Relaxed point defects in La2Ni2Ag (Cmmm)

Each is one defect in a periodic cell, named by the atoms that it adds and removes. Nearby atoms may have rearranged, and its site needn't be the most stable one. Unless it was free, the lattice is the bulk crystal's, which may come from another functional.

One Ni vacancy (Ag12La24Ni23), relaxed in r2SCAN:
59
Lattice="12.0512 0 0 6.0256 -7.0728 7.728 -24.1025 0 -15.456" pbc="T T T"
Ag -14.064 -0.03 -13.524
Ag -10.039 -0.03 -13.524
La -16.072 -1.905 -11.577
La -12.051 -1.892 -11.561
La -8.031 -1.905 -11.577
Ni -12.051 -4.237 -9.665
Ni -16.08 -4.262 -9.644
Ni -8.023 -4.262 -9.644
Ni -14.078 -2.812 -9.634
Ni -10.025 -2.812 -9.634
Ni -6.026 -2.817 -9.572
Ag -14.071 -0.001 -9.649
Ag -10.031 -0.001 -9.649
La -14.058 -5.164 -7.727
La -10.045 -5.164 -7.727
La -6.026 -5.174 -7.696
La -12.051 -1.895 -7.72
La -8.028 -1.92 -7.707
La -4.023 -1.92 -7.707
Ag -12.051 -7.07 -5.796
Ni -8.067 -4.349 -5.796
Ni -3.985 -4.349 -5.796
Ni -12.051 -4.212 -5.796
Ni -9.997 -2.802 -5.796
Ni -2.054 -2.802 -5.796
La -10.045 -5.164 -3.865
La -6.026 -5.174 -3.896
La -2.007 -5.164 -3.865
La -4.023 -1.92 -3.885
La 0 -1.895 -3.872
La 4.023 -1.92 -3.885
Ni -2.027 -2.812 -1.958
Ni 2.027 -2.812 -1.958
Ni 6.026 -2.817 -2.02
Ag 0 -7.071 -1.905
Ni -4.029 -4.262 -1.948
Ni 4.029 -4.262 -1.948
Ni 0 -4.237 -1.928
Ag -2.02 -0.001 -1.944
Ag 2.02 -0.001 -1.944
La -2.011 -5.164 -0.004
La 2.011 -5.164 -0.004
La 6.026 -5.171 -0.012
La 0 -1.892 -0.031
La 4.021 -1.905 -0.015
La 8.031 -1.905 -0.015
Ag 4.01 -7.063 1.932
Ag 8.041 -7.063 1.932
Ag 0 -6.941 1.932
Ni 4.021 -4.253 1.932
Ni 8.031 -4.253 1.932
Ni 0 -4.105 1.932
Ni 2.036 -2.795 1.932
Ni 6.026 -2.82 1.932
Ni 10.015 -2.795 1.932
La 2.011 -5.164 3.868
La 6.026 -5.171 3.876
La 10.04 -5.164 3.868
Ag 12.051 -7.071 5.769
